Relaxed structures: GaSb/In0.625Al0.1875Ga0.1875As0.375Sb0.625 on GaSb(001)

Each layer is strained to the substrate's lattice, and an alloy is one quasirandom cell.

Bulk In0.625Al0.1875Ga0.1875As0.375Sb0.625, strained in its (001) plane (3 Al, 6 As, 3 Ga, 10 In and 10 Sb atoms), relaxed in r2SCAN+rVV10:
32
Lattice="8.6394 0 0 0 8.6394 0 0 0 12.6081" pbc="T T T"
In 8.597 0.136 0.822
Ga 8.586 4.205 0.81
In 4.39 0.039 0.927
Al 4.429 4.276 0.914
As 6.532 4.261 2.237
Sb 2.144 4.192 2.317
As 6.528 0.034 2.452
Sb 2.135 0.124 2.561
In 6.572 6.405 3.837
In 6.49 2.219 3.94
In 2.052 6.398 3.985
Al 2.151 2.248 4.112
As 0.065 2.27 5.447
As 4.253 2.28 5.437
Sb 4.336 6.39 5.549
As 8.603 6.363 5.537
In 0.024 0.02 6.9
Ga 0.008 4.285 6.903
In 4.277 0.154 7.015
Ga 4.289 4.186 7.001
Sb 6.499 4.246 8.42
Sb 2.116 4.202 8.531
Sb 6.51 0.038 8.63
Sb 2.106 0.124 8.763
In 2.165 6.41 10.237
In 6.476 6.394 10.174
In 6.59 2.221 10.308
Al 2.026 2.242 10.356
Sb 4.258 2.255 11.839
As 0.059 2.279 11.869
Sb 8.615 6.39 11.945
Sb 4.349 6.387 11.955

A superlattice of the two layers (5 Al, 11 As, 28 Ga, 15 In and 37 Sb atoms), relaxed in r2SCAN:
96
Lattice="8.6394 0 0 0 8.6394 0 0 0 37.2428" pbc="T T T"
Ga 8.632 0.016 0.681
Ga 4.329 0.101 0.72
Ga 8.629 4.306 0.704
Ga 4.332 4.216 0.762
Sb 2.153 0.013 2.234
Sb 6.49 0.039 2.247
Sb 2.149 4.308 2.254
Sb 6.494 4.282 2.273
Ga 2.138 2.158 3.793
Ga 6.503 2.155 3.827
Ga 2.163 6.482 3.767
Ga 6.48 6.484 3.752
Sb 4.314 2.158 5.318
Sb 4.325 6.482 5.305
Sb 8.637 6.483 5.305
Sb 0.008 2.156 5.359
Ga 0.001 4.332 6.864
Ga 4.321 4.322 6.85
Ga 0.002 8.628 6.867
Ga 4.32 8.638 6.85
Sb 2.165 4.325 8.396
Sb 6.478 4.323 8.401
Sb 2.165 8.635 8.391
Sb 6.478 8.637 8.394
Ga 2.163 2.156 9.927
Ga 6.481 2.155 9.937
Ga 2.164 6.485 9.93
Ga 6.479 6.486 9.939
Sb 0.008 2.151 11.472
Sb 4.316 2.15 11.474
Sb 0.009 6.489 11.467
Sb 4.315 6.49 11.467
Ga 0.009 4.322 12.989
Ga 4.314 4.326 12.985
Ga 0.012 8.636 13.028
Ga 4.313 8.633 13.028
Sb 2.165 4.326 14.533
Sb 6.478 4.334 14.496
Sb 6.482 8.627 14.548
Sb 2.163 8.634 14.595
Ga 6.466 2.182 16.021
Ga 2.174 2.188 16.099
Ga 2.161 6.452 16.123
Ga 6.486 6.458 16.079
Sb 4.362 2.227 17.604
Sb 8.6 2.23 17.56
Sb 4.345 6.411 17.636
Sb 8.622 6.412 17.643
Al 4.436 4.305 19.246
Ga 8.555 4.282 19.202
In 4.399 0.011 19.309
In 8.569 0.041 19.281
As 6.506 4.309 20.635
Sb 2.149 4.207 20.673
As 6.498 0.005 20.891
Sb 2.149 0.113 20.958
In 6.485 2.233 22.324
In 6.542 6.402 22.297
In 2.069 6.387 22.392
Al 2.149 2.259 22.489
As 0.066 2.277 23.841
As 4.245 2.287 23.838
As 8.615 6.361 23.95
Sb 4.318 6.387 24.006
In 0.027 0.025 25.318
Ga 0.01 4.284 25.322
In 4.27 0.17 25.444
Ga 4.285 4.173 25.433
Sb 6.501 4.24 26.848
Sb 2.113 4.196 26.962
Sb 6.511 0.039 27.062
Sb 2.102 0.129 27.201
In 6.475 6.388 28.615
In 2.167 6.405 28.675
Al 2.026 2.248 28.797
In 6.591 2.223 28.753
As 0.064 2.29 30.312
Sb 4.254 2.27 30.289
Sb 4.347 6.373 30.408
Sb 8.619 6.377 30.392
In 8.609 0.139 31.857
Ga 8.592 4.198 31.894
In 4.387 0.04 31.97
Al 4.422 4.274 32.005
As 6.536 4.25 33.328
Sb 2.141 4.181 33.446
As 6.536 0.05 33.472
Sb 2.136 0.13 33.609
In 6.593 6.439 34.868
In 6.496 2.187 35.028
In 2.028 6.429 35.072
Al 2.153 2.203 35.23
As 0.055 2.181 36.577
As 4.271 2.182 36.561
Sb 4.363 6.46 36.573
As 8.575 6.462 36.635
